Triclinic Hg2SbI2 from first principles

The starting structure is a guess, made by putting other elements into another crystal's structure, and relaxing or resizing it with learned potentials.

r2SCAN+D3(BJ): meta-GGA DFT (our DFT code), gave the structure
HSE06+D3(BJ): hybrid DFT (our DFT code), relaxed for itself
rVV10: plane-wave DFT (our DFT code), relaxed for itself

Computing times, on virtual CPUs of a shared AMD EPYC server
Method | k-points | One run
r2SCAN+D3(BJ) (our DFT code) | 4×4×4 | 74 s on 2 CPUs
rVV10 (our DFT code) | 4×4×4 | 87 s on 1 CPU
r2SCAN+D3(BJ)-ATM (our DFT code) | 4×4×4 | 86 s on 1 CPU
HSE06+D3(BJ) (our DFT code) | 2×2×2 | 83 s on 1 CPU
DD-PBE0 (VASP) | 3×2×2 | not given
One run is the wall time to compute the 10-atom cell from scratch, at fixed geometry with those k-points, plus any analysis of its bands, orbitals and charges, which differs between methods. One run of DD-PBE0 (VASP) leaves out the run for its permittivity. Semilocal runs correct the energies, forces and stresses of HSE06+D3(BJ) (our DFT code) for a coarse k-mesh, and a single run's time leaves them out.

Spin-orbit coupling is left out of the properties listed below, though the crystal holds Hg, I and Sb. The formation energy's elemental references include the I2 molecule. HSE06+D3(BJ) (our DFT code): In tests on layered crystals, this functional made a layer's own lattice about 1% too small, and put the layers about 3% too close. The HSE06+D3(BJ) k-mesh is coarse, which can put its gap about 0.05 eV off.

The crystal is triclinic (P-1). Its primitive cell in POSCAR format:
Hg2SbI2
1.0
7.3066 0.1026 0.0082
2.6061 7.2041 0.0734
3.6474 0.4547 6.9047
Sb I Hg
2 4 4
Direct
0.2138 0.4115 0.9871
0.7862 0.5885 0.0129
0.1146 0.7389 0.3662
0.8854 0.2611 0.6338
0.4149 0.8174 0.74
0.5851 0.1826 0.26
0.1146 0.0939 0.1821
0.8854 0.9061 0.8179
0.356 0.2857 0.6382
0.644 0.7143 0.3618

At 0 K, r2SCAN+D3(BJ) finds no imaginary vibration at the zone centre.

Property | r2SCAN+D3(BJ) | HSE06+D3(BJ) | rVV10
Band gap (eV) | 1.49 | 1.67 | 1.01
Formation energy (eV/atom) | −0.396 | −0.429 | −0.394
Volume per atom (Å³) | 36.12 | 33.90 | 36.41
Bulk modulus (GPa) | n/a | 17 | 18
Harmonic-mean electron mass (m_e) | n/a | 0.318 | n/a
Harmonic-mean hole mass (m_e) | 0.67 | 0.57 | 0.50

In r2SCAN+D3(BJ) the gap is indirect; the valence edge is mainly I p and Sb p.